Relaxed structures: P-3m1 SnSe2(0001) on Cm ScAl3N4(010) [wurtzite (11-20)]

9 cells of SnSe2(0001) on 2 of ScAl3N4(010), with [2-1-10] along [001]; the film is strained by +1.5% and −2.8% in the plane and +1.4% along its normal. The learned potential PET-MAD placed the film on the substrate, for up to three pairs of terminations. DFT then relaxed up to 6 Å on each side of the interface, with the rest of the substrate held and the rest of the film rigid, and the same atoms of each slab alone.

The interface (72 Al, 96 N, 24 Sc, 72 Se and 36 Sn atoms), relaxed in r2SCAN+rVV10:
300
Lattice="-11.1839 0 0 -5.5923 -10.1111 0 0 0 56" pbc="T T F"
Sc -8.468 -5.122 6.821
Sc -2.876 -5.122 6.821
N -6.631 -0.705 6.902
N -1.039 -0.705 6.902
N -12.135 -5.64 7.105
N -6.543 -5.64 7.105
N -13.919 -8.177 7.188
N -8.327 -8.177 7.188
N -8.405 -3.184 7.182
N -2.813 -3.184 7.182
Al -13.763 -9.981 7.272
Al -8.171 -9.981 7.272
Al -12.369 -2.451 7.306
Al -6.777 -2.451 7.306
Al -12.293 -7.402 7.399
Al -6.701 -7.402 7.399
N -9.457 -5.697 8.516
N -3.865 -5.697 8.516
Sc -11.158 -0.051 8.498
Sc -5.566 -0.051 8.498
Al -14.947 -7.564 8.643
Al -9.355 -7.564 8.643
Al -11.202 -5.015 8.595
Al -5.61 -5.015 8.595
Al -9.316 -2.51 8.638
Al -3.724 -2.51 8.638
N -9.179 -0.597 8.636
N -3.587 -0.597 8.636
N -11.178 -8.078 8.693
N -5.586 -8.078 8.693
N -11.183 -3.051 8.65
N -5.591 -3.051 8.65
Al -13.936 -10.076 10.242
Al -8.344 -10.076 10.242
N -13.956 -8.103 10.247
N -8.364 -8.103 10.247
N -12.001 -5.588 10.239
N -6.409 -5.588 10.239
Sc -8.412 -5.071 10.174
Sc -2.82 -5.071 10.174
N -6.603 -0.631 10.174
N -1.012 -0.631 10.174
Al -12.09 -7.496 10.284
Al -6.498 -7.496 10.284
N -8.4 -2.994 10.262
N -2.808 -2.994 10.262
Al -12.14 -2.508 10.267
Al -6.548 -2.508 10.267
N -11.182 -8.033 11.828
N -5.59 -8.033 11.828
Al -14.914 -7.567 11.828
Al -9.322 -7.567 11.828
N -9.426 -5.697 11.828
N -3.834 -5.697 11.828
Al -11.147 -5.003 11.828
Al -5.555 -5.003 11.828
N -11.145 -3.044 11.828
N -5.553 -3.044 11.828
Al -9.278 -2.43 11.828
Al -3.686 -2.43 11.828
N -9.187 -0.528 11.828
N -3.595 -0.528 11.828
Sc -11.183 -0.002 11.828
Sc -5.591 -0.002 11.828
Al -13.943 -10.059 13.429
Al -8.351 -10.059 13.429
N -13.941 -8.099 13.429
N -8.349 -8.099 13.429
Al -12.074 -7.486 13.429
Al -6.482 -7.486 13.429
N -11.983 -5.584 13.429
N -6.391 -5.584 13.429
Sc -13.979 -5.057 13.429
Sc -8.387 -5.057 13.429
N -8.386 -2.977 13.429
N -2.794 -2.977 13.429
Al -12.117 -2.511 13.429
Al -6.525 -2.511 13.429
N -6.63 -0.641 13.429
N -1.038 -0.641 13.429
N -11.182 -8.033 15.029
N -5.59 -8.033 15.029
Al -14.914 -7.567 15.029
Al -9.322 -7.567 15.029
N -9.426 -5.697 15.029
N -3.834 -5.697 15.029
Al -11.147 -5.003 15.029
Al -5.555 -5.003 15.029
N -11.145 -3.044 15.029
N -5.553 -3.044 15.029
Al -9.278 -2.43 15.029
Al -3.686 -2.43 15.029
N -9.187 -0.528 15.029
N -3.595 -0.528 15.029
Sc -11.183 -0.002 15.029
Sc -5.591 -0.002 15.029
Al -13.943 -10.059 16.63
Al -8.351 -10.059 16.63
N -13.941 -8.099 16.63
N -8.349 -8.099 16.63
Al -12.074 -7.486 16.63
Al -6.482 -7.486 16.63
N -11.983 -5.584 16.63
N -6.391 -5.584 16.63
Sc -13.979 -5.057 16.63
Sc -8.387 -5.057 16.63
N -8.386 -2.977 16.63
N -2.794 -2.977 16.63
Al -12.117 -2.511 16.63
Al -6.525 -2.511 16.63
N -6.63 -0.641 16.63
N -1.038 -0.641 16.63
N -11.182 -8.033 18.231
N -5.59 -8.033 18.231
Al -14.914 -7.567 18.231
Al -9.322 -7.567 18.231
N -9.426 -5.697 18.231
N -3.834 -5.697 18.231
Al -11.147 -5.003 18.231
Al -5.555 -5.003 18.231
N -11.145 -3.044 18.231
N -5.553 -3.044 18.231
Al -9.278 -2.43 18.231
Al -3.686 -2.43 18.231
N -9.187 -0.528 18.231
N -3.595 -0.528 18.231
Sc -11.183 -0.002 18.231
Sc -5.591 -0.002 18.231
Al -13.941 -10.062 19.833
Al -8.348 -10.06 19.828
N -13.957 -8.093 19.826
N -8.36 -8.093 19.817
Al -12.088 -7.503 19.807
Al -6.492 -7.504 19.816
N -11.992 -5.594 19.825
N -6.398 -5.595 19.834
N -8.378 -3.007 19.799
N -2.788 -3.005 19.805
Al -12.123 -2.499 19.818
Al -6.529 -2.5 19.82
Sc -13.99 -5.084 19.864
Sc -8.394 -5.084 19.865
N -6.608 -0.623 19.875
N -1.017 -0.622 19.873
N -11.207 -8.074 21.368
N -5.622 -8.071 21.391
Al -14.965 -7.574 21.399
Al -9.363 -7.576 21.378
Al -11.161 -5.015 21.422
Al -5.573 -5.017 21.437
N -5.572 -3.051 21.404
N -11.168 -3.046 21.403
Al -9.292 -2.467 21.358
Al -3.701 -2.455 21.364
N -9.207 -0.566 21.393
N -3.604 -0.554 21.395
N -9.425 -5.699 21.506
N -3.838 -5.696 21.504
Sc -11.203 -0.04 21.555
Sc -5.608 -0.042 21.559
Al -12.167 -7.571 22.946
Al -14.016 -10.095 23.033
Al -8.408 -10.079 23.031
N -14.003 -8.146 22.983
N -8.39 -8.129 22.979
Al -6.526 -7.564 23.006
N -12.03 -5.676 22.998
N -8.392 -3.085 22.957
N -2.803 -3.027 22.973
Al -6.572 -2.551 23.02
Al -12.161 -2.53 23.027
N -6.415 -5.658 23.055
Sc -8.407 -5.157 23.2
Sc -13.988 -5.103 23.169
N -6.713 -0.697 23.162
N -1.098 -0.67 23.196
Al -9.522 -2.382 24.23
Al -9.61 -7.633 24.318
Al -3.919 -2.329 24.27
N -11.273 -8.292 24.366
N -5.595 -8.246 24.434
Al -15.11 -7.582 24.412
Al -11.071 -5.02 24.442
N -11.113 -3.215 24.429
N -5.514 -3.163 24.447
N -3.864 -0.535 24.446
Al -5.406 -4.972 24.471
N -9.415 -0.612 24.466
N -9.521 -5.889 24.773
N -3.826 -5.809 24.769
Sc -5.783 -0.093 24.887
Sc -0.118 -0.058 24.904
Se -14.528 -8.462 27.138
Se -12.608 -5.147 27.188
Se -7.066 -1.706 27.247
Se -7.18 -8.564 27.27
Se -5.381 -5.111 27.29
Se -3.348 -1.829 27.279
Se -10.89 -1.716 27.318
Se -10.728 -8.549 27.356
Se -8.902 -5.081 27.37
Sn -5.251 -7.384 28.741
Sn -12.684 -7.361 28.782
Sn -3.37 -3.997 28.801
Sn -8.951 -0.621 28.789
Sn -10.82 -4.059 28.912
Sn -8.938 -7.391 29.015
Sn -7.135 -4.063 29.046
Sn -5.257 -0.656 28.95
Sn -1.505 -0.639 28.971
Se -14.57 -6.22 30.328
Se -12.743 -9.559 30.421
Se -16.359 -9.54 30.402
Se -10.873 -6.274 30.485
Se -7.034 -6.34 30.538
Se -12.694 -2.928 30.464
Se -5.213 -2.888 30.487
Se -9.016 -2.775 30.479
Se -8.967 -9.692 30.558
Se -14.58 -8.495 33.554
Se -10.852 -8.495 33.554
Se -7.124 -8.495 33.554
Se -12.716 -5.125 33.554
Se -8.988 -5.125 33.554
Se -5.26 -5.125 33.554
Se -10.852 -1.755 33.554
Se -7.124 -1.755 33.554
Se -3.396 -1.755 33.554
Sn -12.717 -7.38 35.143
Sn -8.989 -7.38 35.143
Sn -5.261 -7.38 35.143
Sn -10.853 -4.01 35.143
Sn -7.125 -4.01 35.143
Sn -3.397 -4.01 35.143
Sn -8.989 -0.64 35.143
Sn -5.261 -0.64 35.143
Sn -1.533 -0.64 35.143
Se -16.445 -9.63 36.726
Se -12.717 -9.63 36.726
Se -8.989 -9.63 36.726
Se -14.581 -6.259 36.726
Se -10.853 -6.259 36.726
Se -7.125 -6.259 36.726
Se -12.717 -2.889 36.726
Se -8.989 -2.889 36.726
Se -5.261 -2.889 36.726
Se -14.58 -8.495 39.858
Se -10.852 -8.495 39.858
Se -7.124 -8.495 39.858
Se -12.716 -5.125 39.858
Se -8.988 -5.125 39.858
Se -5.26 -5.125 39.858
Se -10.852 -1.755 39.858
Se -7.124 -1.755 39.858
Se -3.396 -1.755 39.858
Sn -12.717 -7.38 41.448
Sn -8.989 -7.38 41.448
Sn -5.261 -7.38 41.448
Sn -10.853 -4.01 41.448
Sn -7.125 -4.01 41.448
Sn -3.397 -4.01 41.448
Sn -8.989 -0.64 41.448
Sn -5.261 -0.64 41.448
Sn -1.533 -0.64 41.448
Se -16.445 -9.63 43.031
Se -12.717 -9.63 43.031
Se -8.989 -9.63 43.031
Se -14.581 -6.259 43.031
Se -10.853 -6.259 43.031
Se -7.125 -6.259 43.031
Se -12.717 -2.889 43.031
Se -8.989 -2.889 43.031
Se -5.261 -2.889 43.031
Se -14.572 -8.494 46.076
Se -10.844 -8.494 46.076
Se -7.116 -8.494 46.076
Se -12.708 -5.124 46.076
Se -8.98 -5.124 46.076
Se -5.252 -5.124 46.076
Se -10.844 -1.754 46.076
Se -7.116 -1.754 46.076
Se -3.388 -1.754 46.076
Sn -12.71 -7.375 47.66
Sn -8.982 -7.375 47.66
Sn -5.254 -7.375 47.66
Sn -10.846 -4.004 47.66
Sn -7.118 -4.004 47.66
Sn -3.39 -4.004 47.66
Sn -8.982 -0.634 47.66
Sn -5.254 -0.634 47.66
Sn -1.526 -0.634 47.66
Se -16.439 -9.623 49.235
Se -12.711 -9.623 49.235
Se -8.983 -9.623 49.235
Se -14.575 -6.252 49.235
Se -10.847 -6.252 49.235
Se -7.119 -6.252 49.235
Se -12.711 -2.882 49.235
Se -8.983 -2.882 49.235
Se -5.255 -2.882 49.235

The strained slab of P-3m1 SnSe2(0001) alone (72 Se and 36 Sn atoms), relaxed in r2SCAN+rVV10:
108
Lattice="-11.1839 0 0 -5.5923 -10.1111 0 0 0 35.84" pbc="T T F"
Se -14.623 -8.533 6.979
Se -10.894 -8.533 6.981
Se -7.168 -8.533 6.98
Se -12.758 -5.161 6.98
Se -9.031 -5.16 6.981
Se -5.302 -5.161 6.982
Se -10.895 -1.79 6.979
Se -7.166 -1.791 6.979
Se -3.439 -1.791 6.981
Sn -12.758 -7.41 8.554
Sn -9.03 -7.411 8.555
Sn -5.303 -7.412 8.555
Sn -10.895 -4.038 8.555
Sn -7.166 -4.04 8.556
Sn -3.436 -4.039 8.555
Sn -9.03 -0.67 8.555
Sn -5.302 -0.67 8.555
Sn -1.574 -0.669 8.555
Se -16.486 -9.663 10.139
Se -12.758 -9.662 10.139
Se -9.032 -9.663 10.138
Se -14.622 -6.291 10.137
Se -10.895 -6.292 10.138
Se -7.167 -6.292 10.138
Se -12.759 -2.92 10.139
Se -9.031 -2.92 10.138
Se -5.302 -2.921 10.138
Se -14.627 -8.524 13.181
Se -10.899 -8.524 13.181
Se -7.171 -8.524 13.181
Se -12.763 -5.154 13.181
Se -9.035 -5.154 13.181
Se -5.307 -5.154 13.181
Se -10.899 -1.783 13.181
Se -7.171 -1.783 13.181
Se -3.443 -1.783 13.181
Sn -12.765 -7.409 14.77
Sn -9.037 -7.409 14.77
Sn -5.309 -7.409 14.77
Sn -10.901 -4.038 14.77
Sn -7.173 -4.038 14.77
Sn -3.445 -4.038 14.77
Sn -9.037 -0.668 14.77
Sn -5.309 -0.668 14.77
Sn -1.581 -0.668 14.77
Se -16.492 -9.658 16.353
Se -12.764 -9.658 16.353
Se -9.036 -9.658 16.353
Se -14.628 -6.288 16.353
Se -10.9 -6.288 16.353
Se -7.172 -6.288 16.353
Se -12.764 -2.917 16.353
Se -9.036 -2.917 16.353
Se -5.308 -2.917 16.353
Se -14.627 -8.524 19.485
Se -10.899 -8.524 19.485
Se -7.171 -8.524 19.485
Se -12.763 -5.154 19.485
Se -9.035 -5.154 19.485
Se -5.307 -5.154 19.485
Se -10.899 -1.783 19.485
Se -7.171 -1.783 19.485
Se -3.443 -1.783 19.485
Sn -12.765 -7.409 21.075
Sn -9.037 -7.409 21.075
Sn -5.309 -7.409 21.075
Sn -10.901 -4.038 21.075
Sn -7.173 -4.038 21.075
Sn -3.445 -4.038 21.075
Sn -9.037 -0.668 21.075
Sn -5.309 -0.668 21.075
Sn -1.581 -0.668 21.075
Se -16.492 -9.658 22.658
Se -12.764 -9.658 22.658
Se -9.036 -9.658 22.658
Se -14.628 -6.288 22.658
Se -10.9 -6.288 22.658
Se -7.172 -6.288 22.658
Se -12.764 -2.917 22.658
Se -9.036 -2.917 22.658
Se -5.308 -2.917 22.658
Se -14.62 -8.523 25.703
Se -10.892 -8.523 25.703
Se -7.164 -8.523 25.703
Se -12.756 -5.152 25.703
Se -9.028 -5.152 25.703
Se -5.3 -5.152 25.703
Se -10.892 -1.782 25.703
Se -7.164 -1.782 25.703
Se -3.436 -1.782 25.703
Sn -12.757 -7.403 27.287
Sn -9.029 -7.403 27.287
Sn -5.301 -7.403 27.287
Sn -10.893 -4.033 27.287
Sn -7.165 -4.033 27.287
Sn -3.437 -4.033 27.287
Sn -9.029 -0.662 27.287
Sn -5.301 -0.662 27.287
Sn -1.573 -0.662 27.287
Se -16.486 -9.651 28.861
Se -12.758 -9.651 28.861
Se -9.03 -9.651 28.861
Se -14.622 -6.281 28.861
Se -10.894 -6.281 28.861
Se -7.166 -6.281 28.861
Se -12.758 -2.91 28.861
Se -9.03 -2.91 28.861
Se -5.302 -2.91 28.861
